Relaxed structures: P6/mmm NdGa2(0001) on R-3m Bi2GeTe4(0001)

1 cell of NdGa2(0001) on 1 of Bi2GeTe4(0001), with [2-1-10] along [1-210]; the film is strained by +2.4% and +2.4% in the plane and −2.6% along its normal. The learned potential PET-MAD placed the film on the substrate, for up to three pairs of terminations. DFT then relaxed up to 6 Å on each side of the interface, with the rest of the substrate held and the rest of the film rigid, and the same atoms of each slab alone.

The interface (4 Bi, 6 Ga, 2 Ge, 3 Nd and 8 Te atoms), relaxed in r2SCAN+rVV10:
23
Lattice="4.3326 0 0 -2.1663 3.7521 0 0 0 51.2" pbc="T T F"
Te 2.169 1.252 6.655
Bi 0.006 0.002 8.398
Te 0.002 2.503 10.505
Ge 2.166 1.251 12.142
Te 0 0 13.79
Bi 0 2.501 15.882
Te 2.166 1.251 17.628
Te 0 0 20.749
Bi 0 2.501 22.495
Te 2.166 1.251 24.588
Ge 0 0 26.235
Te 0.011 2.496 27.994
Bi 2.174 1.247 29.969
Te -2.164 3.751 32.026
Nd 2.173 1.247 34.07
Ga 0.002 2.501 36.017
Ga -2.162 3.75 36.231
Nd 2.177 1.246 38.269
Ga 0.012 2.495 40.304
Ga -2.154 3.745 40.304
Nd 2.185 1.243 42.493
Ga 0.014 2.486 44.32
Ga -2.152 3.736 44.32

The slab of R-3m Bi2GeTe4(0001) alone (4 Bi, 2 Ge and 8 Te atoms), relaxed in r2SCAN+rVV10:
14
Lattice="4.3326 0 0 -2.1663 3.7521 0 0 0 38.4" pbc="T T F"
Te 2.169 1.252 6.667
Bi 0.006 0.002 8.409
Te 0.002 2.503 10.517
Ge 2.166 1.251 12.154
Te 0 0 13.801
Bi 0 2.501 15.894
Te 2.166 1.251 17.64
Te 0 0 20.761
Bi 0 2.501 22.507
Te 2.166 1.251 24.6
Ge 0 0 26.247
Te 0.014 2.494 27.904
Bi 2.164 1.251 29.994
Te -2.151 3.743 31.735

The strained slab of P6/mmm NdGa2(0001) alone (6 Ga and 3 Nd atoms), relaxed in r2SCAN+rVV10:
9
Lattice="4.3326 0 0 -2.1663 3.7521 0 0 0 24" pbc="T T F"
Nd 2.16 1.261 7.143
Ga -0.004 0.009 8.976
Ga -0.009 2.513 8.978
Nd 2.161 1.261 11.139
Ga -0.006 0.01 13.14
Ga -0.006 2.512 13.14
Nd 2.166 1.26 15.329
Ga 4.328 0.001 17.156
Ga -0.005 2.503 17.156

The interface (4 Bi, 6 Ga, 2 Ge, 3 Nd and 8 Te atoms), relaxed in r2SCAN+rVV10:
23
Lattice="4.3326 0 0 -2.1663 3.7521 0 0 0 51.2" pbc="T T F"
Te 2.169 1.252 6.507
Bi 0.006 0.002 8.249
Te 0.002 2.503 10.357
Ge 2.166 1.251 11.994
Te 0 0 13.641
Bi 0 2.501 15.734
Te 2.166 1.251 17.48
Te 0 0 20.601
Bi 0 2.501 22.347
Te 2.166 1.251 24.44
Ge 0 0 26.087
Te 0.01 2.51 27.748
Bi 2.142 1.258 29.803
Te 2.164 3.751 31.637
Ga 0.916 0.519 34.355
Ga 0.897 3.011 34.429
Nd 3.059 1.763 36.225
Ga 0.895 0.515 38.318
Ga 0.895 3.017 38.318
Nd 3.069 1.765 40.463
Ga 0.898 0.51 42.745
Ga 0.897 3.012 42.769
Nd 3.062 1.766 44.64

The strained slab of P6/mmm NdGa2(0001) alone (6 Ga and 3 Nd atoms), relaxed in r2SCAN+rVV10:
9
Lattice="4.3326 0 0 -2.1663 3.7521 0 0 0 24" pbc="T T F"
Ga 0.939 0.537 6.962
Ga 0.928 3.045 6.961
Nd 3.1 1.791 8.707
Ga 0.932 0.541 10.846
Ga 0.932 3.043 10.846
Nd 3.106 1.791 12.992
Ga 0.935 0.536 15.274
Ga 0.934 3.038 15.298
Nd 3.099 1.792 17.169
